Relaxed structures: P63/mmc WS2(0001) on P42/nmc ZrO2(101)

8 cells of WS2(0001) on 3 of ZrO2(101), with [11-20] along [10-1]; the film is strained by −0.2% and −1.7% in the plane and +1.1% along its normal. The learned potential PET-MAD placed the film on the substrate, for up to three pairs of terminations. DFT then relaxed up to 6 Å on each side of the interface, with the rest of the substrate held and the rest of the film rigid, and the same atoms of each slab alone.

The strained slab of P63/mmc WS2(0001) alone (64 S and 32 W atoms), relaxed in r2SCAN+rVV10:
96
Lattice="0 6.3232 0 -10.7875 0 0 0 0 35.84" pbc="T T F"
S -8.206 0.234 7.026
S -2.812 0.235 7.026
S -5.509 1.815 7.026
S -0.115 1.815 7.026
S -8.205 3.396 7.026
S -2.812 3.396 7.025
S -5.509 4.976 7.025
S -0.115 4.976 7.026
W -6.405 0.234 8.596
W -1.012 0.234 8.597
W -9.102 1.814 8.597
W -3.709 1.814 8.597
W -6.405 3.395 8.597
W -1.011 3.395 8.596
W -9.102 4.976 8.597
W -3.708 4.976 8.596
S -8.209 0.235 10.167
S -2.815 0.235 10.168
S -5.512 1.816 10.167
S -0.118 1.816 10.167
S -8.209 3.397 10.167
S -2.815 3.397 10.168
S -5.512 4.978 10.167
S -0.118 4.977 10.167
S -6.402 0.234 13.22
S -1.009 0.234 13.22
S -9.099 1.814 13.22
S -3.705 1.814 13.22
S -6.402 3.395 13.22
S -1.009 3.395 13.22
S -9.099 4.976 13.22
S -3.705 4.976 13.22
W -8.206 0.234 14.792
W -2.812 0.234 14.792
W -5.509 1.815 14.792
W -0.115 1.815 14.792
W -8.206 3.396 14.792
W -2.812 3.396 14.792
W -5.509 4.977 14.792
W -0.115 4.977 14.792
S -6.403 0.234 16.364
S -1.009 0.234 16.364
S -9.1 1.815 16.364
S -3.706 1.815 16.364
S -6.403 3.396 16.364
S -1.009 3.396 16.364
S -9.1 4.977 16.364
S -3.706 4.977 16.364
S -8.206 0.25 19.475
S -2.812 0.25 19.475
S -5.509 1.83 19.475
S -0.115 1.83 19.475
S -8.206 3.411 19.475
S -2.812 3.411 19.475
S -5.509 4.992 19.475
S -0.115 4.992 19.475
W -6.403 0.249 21.046
W -1.01 0.249 21.046
W -9.1 1.83 21.046
W -3.707 1.83 21.046
W -6.403 3.411 21.046
W -1.01 3.411 21.046
W -9.1 4.991 21.046
W -3.707 4.991 21.046
S -8.205 0.249 22.618
S -2.811 0.249 22.618
S -5.508 1.83 22.618
S -0.114 1.83 22.618
S -8.205 3.411 22.618
S -2.811 3.411 22.618
S -5.508 4.991 22.618
S -0.114 4.991 22.618
S -6.396 0.249 25.673
S -1.003 0.249 25.673
S -9.093 1.829 25.673
S -3.7 1.829 25.673
S -6.396 3.41 25.673
S -1.003 3.41 25.673
S -9.093 4.991 25.673
S -3.7 4.991 25.673
W -8.201 0.248 27.244
W -2.807 0.248 27.244
W -5.504 1.829 27.244
W -0.11 1.829 27.244
W -8.201 3.41 27.244
W -2.807 3.41 27.244
W -5.504 4.99 27.244
W -0.11 4.99 27.244
S -6.397 0.248 28.815
S -1.003 0.248 28.815
S -9.094 1.829 28.815
S -3.7 1.829 28.815
S -6.397 3.41 28.815
S -1.003 3.41 28.815
S -9.094 4.991 28.815
S -3.7 4.991 28.815
